Relaxed surfaces of Pt13Ag5Mg2 (R-3m)

Miller indices refer to the conventional cell with roughly a = 5.6 Å, c = 69.7 Å. A slab's termination, or an adsorbate's site, needn't be the most stable one. Unless it was free, the lattice is the bulk crystal's, which may come from another functional.

A (0001) slab (10 Ag, 4 Mg and 26 Pt atoms), relaxed in r2SCAN with the first 20 atoms held:
40
Lattice="5.5814 0 0 -2.7907 4.8336 0 0 0 35.2932" pbc="T T F"
Ag 0 0 5.812
Pt -1.38 2.425 6.12
Pt 1.38 2.425 6.12
Pt 0 4.816 6.12
Pt 1.384 0.799 8.345
Pt 4.197 0.799 8.345
Mg 0 3.222 8.328
Pt 2.791 3.235 8.345
Pt 0 1.613 10.58
Mg 2.791 1.611 10.558
Pt -1.394 4.027 10.58
Pt 1.394 4.027 10.58
Pt 0 0 12.852
Pt 2.791 0 12.852
Pt -1.395 2.417 12.852
Pt 1.395 2.417 12.852
Pt 1.397 0.806 15.124
Pt 4.185 0.806 15.124
Mg 0 3.222 15.147
Pt 2.791 3.221 15.124
Pt 0 1.611 17.373
Mg 2.791 1.611 17.385
Pt -1.395 4.028 17.373
Pt 1.395 4.028 17.373
Pt 2.791 0.01 19.656
Pt 1.404 2.412 19.656
Pt 4.178 2.412 19.656
Ag 0 0 19.758
Ag 0 3.222 22.025
Ag 1.405 0.811 22.071
Ag 4.176 0.811 22.071
Ag 2.791 3.211 22.071
Pt 0 1.618 24.424
Pt 2.791 1.611 24.449
Pt -1.39 4.025 24.424
Pt 1.39 4.025 24.424
Ag 0 0 26.78
Ag -1.393 2.418 26.818
Ag 1.393 2.418 26.818
Ag 0 4.831 26.818

A (0001) slab with H2O added as an adsorbate (30 Ag, 2 H, 12 Mg, 1 O and 78 Pt atoms), relaxed in r2SCAN with the first 60 atoms held:
123
Lattice="0 9.6673 0 -8.3721 4.8336 0 0 0 35.2932" pbc="T T F"
Ag 0 0 6.016
Ag -4.188 2.418 5.981
Ag -1.393 2.418 5.981
Ag -5.581 4.831 5.981
Ag -2.791 4.834 6.016
Ag 0 4.831 5.981
Ag -6.979 7.252 5.981
Ag -4.184 7.252 5.981
Ag -1.398 7.252 5.981
Ag -5.581 9.667 6.016
Ag -2.791 9.664 5.981
Ag -6.974 12.086 5.981
Pt -2.791 1.611 8.351
Pt 0 1.616 8.374
Pt -6.972 4.025 8.374
Pt -4.191 4.025 8.374
Pt -1.391 4.025 8.374
Pt -5.581 6.445 8.351
Pt 0 6.445 8.351
Pt -2.791 6.45 8.374
Pt -6.981 8.859 8.374
Pt -4.182 8.859 8.374
Pt -1.4 8.859 8.374
Pt -5.581 11.284 8.374
Ag -1.404 0.811 10.731
Ag -2.791 3.212 10.731
Ag -6.968 5.645 10.731
Ag -4.195 5.645 10.731
Ag -1.386 5.645 10.731
Ag -5.581 8.046 10.731
Ag 0 8.046 10.731
Ag -6.986 10.478 10.731
Ag -4.177 10.478 10.731
Ag -5.581 3.222 10.762
Ag 0 3.222 10.762
Ag -2.791 8.056 10.762
Ag 0 0 13.039
Ag -2.791 4.834 13.039
Ag -5.581 9.667 13.039
Pt -4.178 2.412 13.146
Pt -1.403 2.412 13.146
Pt -5.581 4.843 13.146
Pt 0 4.843 13.146
Pt -6.969 7.246 13.146
Pt -4.194 7.246 13.146
Pt -1.388 7.246 13.146
Pt -2.791 9.676 13.146
Pt -6.984 12.08 13.146
Mg -2.791 1.611 15.405
Pt 0 1.611 15.424
Pt -6.977 4.028 15.424
Pt -4.186 4.028 15.424
Pt -1.396 4.028 15.424
Mg -5.581 6.445 15.405
Pt -2.791 6.444 15.424
Mg 0 6.445 15.405
Pt -6.976 8.862 15.424
Pt -4.186 8.862 15.424
Pt -1.395 8.862 15.424
Pt -5.581 11.278 15.424
Mg -5.582 3.223 17.649
Mg -0.001 3.223 17.65
Mg -2.791 8.056 17.649
Pt -1.397 0.807 17.668
Pt -2.79 3.222 17.667
Pt -6.977 5.64 17.669
Pt -4.185 5.639 17.671
Pt -1.396 5.639 17.67
Pt -5.584 8.056 17.666
Pt -0.001 8.055 17.668
Pt -6.978 10.473 17.67
Pt -4.188 10.473 17.671
Pt -1.398 2.415 19.944
Pt -5.583 4.834 19.943
Pt -2.792 4.833 19.942
Pt -0.001 4.833 19.948
Pt -6.976 7.248 19.944
Pt -1.395 7.248 19.945
Pt -4.187 7.251 19.943
Pt -5.583 9.666 19.941
Pt -2.791 9.668 19.942
Pt -0.001 9.667 19.94
Pt -6.98 12.081 19.944
Pt -4.188 12.084 19.943
Pt -0.001 1.612 22.212
Pt -4.191 4.021 22.21
Pt -1.395 4.02 22.218
Mg -5.581 6.437 22.235
Pt -2.786 6.437 22.218
Mg -0.002 6.437 22.246
Pt -6.98 8.853 22.218
Pt -4.184 8.854 22.209
Pt -1.397 8.853 22.211
Pt -5.588 11.272 22.216
Mg -2.793 11.273 22.234
Pt -6.979 13.685 22.212
Pt -2.797 3.229 24.445
Pt -6.989 5.629 24.441
Pt -4.172 5.632 24.445
Pt -5.581 8.062 24.443
Pt -4.204 10.467 24.441
Pt -1.385 10.462 24.44
Mg -0.001 3.224 24.483
Pt -1.397 5.616 24.468
Mg -2.791 8.052 24.46
Pt -0.002 8.063 24.453
Pt -6.981 10.453 24.464
Mg -5.585 12.888 24.461
Pt -4.208 2.439 26.675
Pt -1.389 2.419 26.667
Pt -5.587 4.833 26.672
Pt -0.01 4.872 26.715
Pt -6.989 7.256 26.677
Pt -4.172 7.272 26.676
Pt -1.425 7.29 26.673
Pt -2.792 9.664 26.667
Pt -6.95 12.125 26.679
Ag -5.573 9.675 26.94
Ag -0.002 0.014 26.991
Ag -2.804 4.842 26.967
O -8.356 9.446 29.118
H -8.018 8.54 29.164
H -7.615 10.01 29.372

A (0001) slab with H2O added as an adsorbate (30 Ag, 2 H, 12 Mg, 1 O and 78 Pt atoms), relaxed in r2SCAN with the first 60 atoms held:
123
Lattice="0 9.6673 0 -8.3721 4.8336 0 0 0 35.2932" pbc="T T F"
Ag 0 0 6.016
Ag -4.188 2.418 5.981
Ag -1.393 2.418 5.981
Ag -5.581 4.831 5.981
Ag -2.791 4.834 6.016
Ag 0 4.831 5.981
Ag -6.979 7.252 5.981
Ag -4.184 7.252 5.981
Ag -1.398 7.252 5.981
Ag -5.581 9.667 6.016
Ag -2.791 9.664 5.981
Ag -6.974 12.086 5.981
Pt -2.791 1.611 8.351
Pt 0 1.616 8.374
Pt -6.972 4.025 8.374
Pt -4.191 4.025 8.374
Pt -1.391 4.025 8.374
Pt -5.581 6.445 8.351
Pt 0 6.445 8.351
Pt -2.791 6.45 8.374
Pt -6.981 8.859 8.374
Pt -4.182 8.859 8.374
Pt -1.4 8.859 8.374
Pt -5.581 11.284 8.374
Ag -1.404 0.811 10.731
Ag -2.791 3.212 10.731
Ag -6.968 5.645 10.731
Ag -4.195 5.645 10.731
Ag -1.386 5.645 10.731
Ag -5.581 8.046 10.731
Ag 0 8.046 10.731
Ag -6.986 10.478 10.731
Ag -4.177 10.478 10.731
Ag -5.581 3.222 10.762
Ag 0 3.222 10.762
Ag -2.791 8.056 10.762
Ag 0 0 13.039
Ag -2.791 4.834 13.039
Ag -5.581 9.667 13.039
Pt -4.178 2.412 13.146
Pt -1.403 2.412 13.146
Pt -5.581 4.843 13.146
Pt 0 4.843 13.146
Pt -6.969 7.246 13.146
Pt -4.194 7.246 13.146
Pt -1.388 7.246 13.146
Pt -2.791 9.676 13.146
Pt -6.984 12.08 13.146
Mg -2.791 1.611 15.405
Pt 0 1.611 15.424
Pt -6.977 4.028 15.424
Pt -4.186 4.028 15.424
Pt -1.396 4.028 15.424
Mg -5.581 6.445 15.405
Pt -2.791 6.444 15.424
Mg 0 6.445 15.405
Pt -6.976 8.862 15.424
Pt -4.186 8.862 15.424
Pt -1.395 8.862 15.424
Pt -5.581 11.278 15.424
Mg -5.581 3.222 17.65
Mg 0 3.222 17.65
Mg -2.79 8.056 17.65
Pt -1.396 0.805 17.67
Pt -2.791 3.221 17.668
Pt -6.976 5.639 17.67
Pt -4.187 5.639 17.668
Pt -1.394 5.639 17.668
Pt -5.581 8.054 17.668
Pt 0 8.055 17.67
Pt -6.977 10.473 17.668
Pt -4.185 10.473 17.668
Pt -1.396 2.415 19.944
Pt -5.581 4.833 19.945
Pt -2.79 4.832 19.94
Pt 0 4.834 19.944
Pt -6.975 7.249 19.944
Pt -4.187 7.248 19.943
Pt -1.394 7.248 19.945
Pt -5.581 9.666 19.94
Pt -2.79 9.667 19.944
Pt 0 9.666 19.943
Pt -6.977 12.082 19.945
Pt -4.184 12.082 19.944
Pt 0 1.61 22.215
Pt -4.188 4.024 22.213
Pt -1.392 4.025 22.213
Mg -5.583 6.441 22.239
Pt -2.79 6.447 22.212
Pt -6.979 8.857 22.212
Pt -4.182 8.858 22.212
Pt -1.396 8.859 22.216
Mg -8.371 11.279 22.24
Pt -5.58 11.279 22.213
Mg -2.787 11.275 22.241
Pt -6.975 13.692 22.216
Pt -2.791 3.232 24.446
Pt -4.174 5.633 24.444
Pt -1.405 5.631 24.446
Pt -5.579 8.065 24.444
Pt -6.967 10.463 24.444
Pt -4.196 10.465 24.446
Pt -1.378 0.795 24.458
Mg -0.001 3.221 24.462
Pt -6.989 5.63 24.455
Mg -2.789 8.055 24.464
Pt -8.37 12.905 24.458
Mg -5.58 12.886 24.462
Pt -1.38 2.43 26.672
Pt -5.573 4.809 26.668
Pt -6.993 7.266 26.669
Pt -4.173 7.256 26.675
Pt -1.414 7.253 26.671
Pt -8.371 9.65 26.674
Pt -2.797 9.645 26.671
Pt -6.954 12.088 26.67
Pt -4.199 12.089 26.676
Ag -2.79 4.831 26.983
Ag -5.581 9.665 26.984
Ag -0.011 9.664 27.042
H -6.984 4.197 29.469
O -7.666 4.876 29.536
H -7.176 5.706 29.518

A (0001) slab with H2O added as an adsorbate (30 Ag, 2 H, 12 Mg, 1 O and 78 Pt atoms), relaxed in r2SCAN with the first 60 atoms held:
123
Lattice="0 9.6673 0 -8.3721 4.8336 0 0 0 35.2932" pbc="T T F"
Ag 0 0 5.812
Ag -2.791 4.834 5.812
Ag -5.581 9.667 5.812
Pt -4.201 2.425 6.12
Pt -1.38 2.425 6.12
Pt -5.581 4.816 6.12
Pt 0 4.816 6.12
Pt -6.992 7.259 6.12
Pt -4.171 7.259 6.12
Pt -1.41 7.259 6.12
Pt -2.791 9.65 6.12
Pt -6.962 12.093 6.12
Pt -1.384 0.799 8.345
Mg -5.581 3.222 8.328
Pt -2.791 3.235 8.345
Mg 0 3.222 8.328
Pt -6.988 5.633 8.345
Pt -4.175 5.633 8.345
Pt -1.407 5.633 8.345
Pt -5.581 8.069 8.345
Mg -2.791 8.056 8.328
Pt 0 8.069 8.345
Pt -6.965 10.466 8.345
Pt -4.197 10.466 8.345
Mg -2.791 1.611 10.558
Pt 0 1.613 10.58
Pt -6.975 4.027 10.58
Pt -4.188 4.027 10.58
Pt -1.394 4.027 10.58
Mg -5.581 6.445 10.558
Pt -2.791 6.447 10.58
Mg 0 6.445 10.558
Pt -6.978 8.861 10.58
Pt -4.185 8.861 10.58
Pt -1.397 8.861 10.58
Pt -5.581 11.28 10.58
Pt 0 0 12.852
Pt -4.186 2.417 12.852
Pt -1.395 2.417 12.852
Pt -5.581 4.834 12.852
Pt -2.791 4.834 12.852
Pt 0 4.834 12.852
Pt -6.977 7.25 12.852
Pt -4.186 7.25 12.852
Pt -1.395 7.25 12.852
Pt -5.581 9.667 12.852
Pt -2.791 9.667 12.852
Pt -6.977 12.084 12.852
Pt -1.397 0.806 15.124
Mg -5.581 3.222 15.147
Pt -2.791 3.221 15.124
Mg 0 3.222 15.147
Pt -6.975 5.64 15.124
Pt -4.188 5.64 15.124
Pt -1.394 5.64 15.124
Pt -5.581 8.054 15.124
Mg -2.791 8.056 15.147
Pt 0 8.054 15.124
Pt -6.978 10.474 15.124
Pt -4.185 10.474 15.124
Mg -2.791 1.611 17.388
Pt -0.001 1.611 17.371
Pt -6.977 4.028 17.37
Pt -4.187 4.028 17.37
Pt -1.396 4.027 17.371
Mg -5.582 6.445 17.387
Pt -2.791 6.445 17.37
Mg 0 6.444 17.387
Pt -6.977 8.861 17.37
Pt -4.186 8.861 17.37
Pt -1.395 8.861 17.371
Pt -5.582 11.278 17.37
Pt -4.178 2.411 19.653
Pt -1.404 2.412 19.656
Pt -5.583 4.843 19.653
Pt -0.001 4.843 19.653
Pt -6.969 7.245 19.653
Pt -4.196 7.245 19.653
Pt -1.388 7.244 19.653
Pt -2.791 9.677 19.653
Pt -6.986 12.078 19.653
Ag -2.792 4.833 19.755
Ag -5.582 9.667 19.755
Ag -0.001 9.666 19.755
Ag -0.003 3.22 22.027
Ag -2.793 8.055 22.02
Ag -5.584 12.889 22.021
Ag -2.792 3.211 22.072
Ag -6.973 5.645 22.076
Ag -4.2 5.644 22.068
Ag -1.389 5.64 22.075
Ag -5.586 8.044 22.069
Ag -0.003 8.042 22.068
Ag -6.99 10.475 22.069
Ag -4.176 10.479 22.071
Ag -1.406 10.478 22.073
Pt -4.197 4.022 24.427
Pt -1.393 4.016 24.448
Pt -2.796 6.45 24.428
Pt -6.989 8.854 24.434
Pt -4.187 8.855 24.425
Pt -1.405 8.855 24.428
Pt -5.588 11.282 24.425
Pt -6.975 13.688 24.43
Pt -2.791 1.611 24.466
Pt -0.009 1.618 24.45
Pt -5.586 6.442 24.456
Pt -0.005 6.443 24.456
Ag -5.589 4.827 26.843
Ag -2.806 4.836 26.788
Ag -0.003 4.832 26.833
Ag -6.979 7.249 26.834
Ag -4.191 7.248 26.843
Ag -1.405 7.246 26.843
Ag -2.802 9.65 26.815
Ag -5.587 9.664 26.801
Ag -0.006 9.653 26.792
Ag -6.982 12.081 26.842
Ag -4.207 12.084 26.816
Ag -1.399 2.414 26.89
O -1.76 2.28 29.444
H -2.023 1.357 29.541
H -2.586 2.774 29.521

A (0001) slab with NH3 added as an adsorbate (30 Ag, 3 H, 12 Mg, 1 N and 78 Pt atoms), relaxed in r2SCAN with the first 60 atoms held:
124
Lattice="0 9.6673 0 -8.3721 4.8336 0 0 0 35.2932" pbc="T T F"
Ag 0 0 6.016
Ag -4.188 2.418 5.981
Ag -1.393 2.418 5.981
Ag -5.581 4.831 5.981
Ag -2.791 4.834 6.016
Ag 0 4.831 5.981
Ag -6.979 7.252 5.981
Ag -4.184 7.252 5.981
Ag -1.398 7.252 5.981
Ag -5.581 9.667 6.016
Ag -2.791 9.664 5.981
Ag -6.974 12.086 5.981
Pt -2.791 1.611 8.351
Pt 0 1.616 8.374
Pt -6.972 4.025 8.374
Pt -4.191 4.025 8.374
Pt -1.391 4.025 8.374
Pt -5.581 6.445 8.351
Pt 0 6.445 8.351
Pt -2.791 6.45 8.374
Pt -6.981 8.859 8.374
Pt -4.182 8.859 8.374
Pt -1.4 8.859 8.374
Pt -5.581 11.284 8.374
Ag -1.404 0.811 10.731
Ag -2.791 3.212 10.731
Ag -6.968 5.645 10.731
Ag -4.195 5.645 10.731
Ag -1.386 5.645 10.731
Ag -5.581 8.046 10.731
Ag 0 8.046 10.731
Ag -6.986 10.478 10.731
Ag -4.177 10.478 10.731
Ag -5.581 3.222 10.762
Ag 0 3.222 10.762
Ag -2.791 8.056 10.762
Ag 0 0 13.039
Ag -2.791 4.834 13.039
Ag -5.581 9.667 13.039
Pt -4.178 2.412 13.146
Pt -1.403 2.412 13.146
Pt -5.581 4.843 13.146
Pt 0 4.843 13.146
Pt -6.969 7.246 13.146
Pt -4.194 7.246 13.146
Pt -1.388 7.246 13.146
Pt -2.791 9.676 13.146
Pt -6.984 12.08 13.146
Mg -2.791 1.611 15.405
Pt 0 1.611 15.424
Pt -6.977 4.028 15.424
Pt -4.186 4.028 15.424
Pt -1.396 4.028 15.424
Mg -5.581 6.445 15.405
Pt -2.791 6.444 15.424
Mg 0 6.445 15.405
Pt -6.976 8.862 15.424
Pt -4.186 8.862 15.424
Pt -1.395 8.862 15.424
Pt -5.581 11.278 15.424
Mg 0 3.223 17.648
Mg -2.791 8.057 17.648
Pt -1.394 0.806 17.671
Mg -5.581 3.224 17.651
Pt -2.795 3.223 17.667
Pt -6.976 5.64 17.67
Pt -4.187 5.64 17.67
Pt -1.397 5.64 17.671
Pt -5.581 8.056 17.669
Pt -6.977 10.475 17.669
Pt -4.185 10.475 17.669
Pt -8.368 12.89 17.667
Pt -1.396 2.421 19.938
Pt -8.371 4.834 19.942
Pt -2.792 4.834 19.942
Pt 0 4.836 19.942
Pt -6.976 7.248 19.946
Pt -4.186 7.248 19.946
Pt -1.395 7.255 19.938
Pt -5.581 9.667 19.942
Pt -2.791 9.67 19.942
Pt -6.977 12.083 19.947
Pt -4.186 12.083 19.947
Pt -5.581 4.835 19.951
Pt 0.001 1.602 22.214
Pt -4.188 4.023 22.224
Pt -1.392 4.02 22.21
Pt -2.791 6.436 22.214
Mg -0.001 6.438 22.235
Pt -6.976 8.851 22.212
Pt -4.187 8.851 22.212
Pt -1.399 8.853 22.21
Pt -5.581 11.28 22.214
Mg -2.79 11.271 22.235
Pt -6.975 13.691 22.224
Mg -5.581 6.437 22.253
Pt -1.373 0.798 24.442
Pt -2.789 3.223 24.446
Pt -1.418 5.631 24.442
Pt -0.002 8.057 24.446
Pt -6.966 10.457 24.44
Pt -4.197 10.457 24.44
Pt -6.966 5.607 24.482
Pt -4.197 5.607 24.482
Mg -8.37 8.049 24.458
Mg -2.793 8.049 24.458
Pt -5.581 8.055 24.46
Mg -5.581 12.887 24.493
Pt -1.377 2.434 26.677
Pt -7.016 7.295 26.685
Pt -4.146 7.295 26.685
Pt -1.414 7.267 26.677
Pt -8.37 9.661 26.668
Pt -2.793 9.661 26.668
Pt -6.968 12.076 26.674
Pt -4.195 12.076 26.674
Pt -5.581 4.892 26.776
Ag -2.771 4.834 26.943
Ag -0.02 9.668 26.943
Ag -5.581 9.675 26.994
N -5.581 4.683 28.938
H -5.581 3.7 29.189
H -6.406 5.128 29.323
H -4.757 5.128 29.323

A (0001) slab with NH3 added as an adsorbate (30 Ag, 3 H, 12 Mg, 1 N and 78 Pt atoms), relaxed in r2SCAN with the first 60 atoms held:
124
Lattice="0 9.6673 0 -8.3721 4.8336 0 0 0 35.2932" pbc="T T F"
Ag 0 0 6.016
Ag -4.188 2.418 5.981
Ag -1.393 2.418 5.981
Ag -5.581 4.831 5.981
Ag -2.791 4.834 6.016
Ag 0 4.831 5.981
Ag -6.979 7.252 5.981
Ag -4.184 7.252 5.981
Ag -1.398 7.252 5.981
Ag -5.581 9.667 6.016
Ag -2.791 9.664 5.981
Ag -6.974 12.086 5.981
Pt -2.791 1.611 8.351
Pt 0 1.616 8.374
Pt -6.972 4.025 8.374
Pt -4.191 4.025 8.374
Pt -1.391 4.025 8.374
Pt -5.581 6.445 8.351
Pt 0 6.445 8.351
Pt -2.791 6.45 8.374
Pt -6.981 8.859 8.374
Pt -4.182 8.859 8.374
Pt -1.4 8.859 8.374
Pt -5.581 11.284 8.374
Ag -1.404 0.811 10.731
Ag -2.791 3.212 10.731
Ag -6.968 5.645 10.731
Ag -4.195 5.645 10.731
Ag -1.386 5.645 10.731
Ag -5.581 8.046 10.731
Ag 0 8.046 10.731
Ag -6.986 10.478 10.731
Ag -4.177 10.478 10.731
Ag -5.581 3.222 10.762
Ag 0 3.222 10.762
Ag -2.791 8.056 10.762
Ag 0 0 13.039
Ag -2.791 4.834 13.039
Ag -5.581 9.667 13.039
Pt -4.178 2.412 13.146
Pt -1.403 2.412 13.146
Pt -5.581 4.843 13.146
Pt 0 4.843 13.146
Pt -6.969 7.246 13.146
Pt -4.194 7.246 13.146
Pt -1.388 7.246 13.146
Pt -2.791 9.676 13.146
Pt -6.984 12.08 13.146
Mg -2.791 1.611 15.405
Pt 0 1.611 15.424
Pt -6.977 4.028 15.424
Pt -4.186 4.028 15.424
Pt -1.396 4.028 15.424
Mg -5.581 6.445 15.405
Pt -2.791 6.444 15.424
Mg 0 6.445 15.405
Pt -6.976 8.862 15.424
Pt -4.186 8.862 15.424
Pt -1.395 8.862 15.424
Pt -5.581 11.278 15.424
Mg -5.582 3.222 17.65
Mg 0 3.221 17.65
Mg -2.79 8.056 17.65
Pt -1.395 0.805 17.671
Pt -2.791 3.221 17.668
Pt -6.977 5.639 17.671
Pt -4.187 5.64 17.668
Pt -1.394 5.639 17.668
Pt -5.581 8.054 17.668
Pt 0 8.056 17.671
Pt -6.978 10.473 17.668
Pt -4.185 10.473 17.668
Pt 0 -0.001 19.945
Pt -4.184 2.415 19.943
Pt -1.396 2.416 19.944
Pt -5.581 4.834 19.945
Pt -2.791 4.833 19.939
Pt 0 4.835 19.943
Pt -4.188 7.249 19.943
Pt -1.395 7.249 19.944
Pt -6.976 7.25 19.945
Pt -5.582 9.667 19.939
Pt -2.792 9.667 19.945
Pt -6.977 12.082 19.945
Pt 0 1.61 22.217
Pt -4.189 4.025 22.212
Pt -1.392 4.025 22.212
Mg -5.585 6.442 22.24
Pt -2.791 6.447 22.212
Mg 0 6.447 22.24
Pt -6.98 8.859 22.212
Pt -4.183 8.858 22.212
Pt -1.395 8.86 22.217
Pt -5.581 11.281 22.212
Mg -2.787 11.275 22.239
Pt -6.977 13.694 22.217
Pt -2.792 3.232 24.443
Pt -4.176 5.633 24.444
Pt -1.404 5.631 24.444
Pt -5.58 8.066 24.444
Pt -6.968 10.465 24.444
Pt -4.196 10.467 24.444
Mg 0 3.221 24.459
Pt -6.994 5.628 24.464
Mg -2.791 8.054 24.46
Pt 0 8.074 24.465
Pt -1.379 10.461 24.464
Mg -5.582 12.888 24.46
Pt -1.381 2.438 26.666
Pt -5.569 4.808 26.666
Pt 0 4.818 26.676
Pt -6.99 7.271 26.668
Pt -4.174 7.256 26.675
Pt -1.422 7.25 26.666
Pt -2.804 9.642 26.667
Pt -6.951 12.084 26.668
Pt -4.199 12.09 26.675
Ag -2.791 4.833 26.989
Ag -5.582 9.667 26.989
Ag 0 9.664 27.074
N -0.002 0.01 29.471
H -0.756 0.588 29.82
H -7.499 5.212 29.818
H -0.123 8.738 29.826
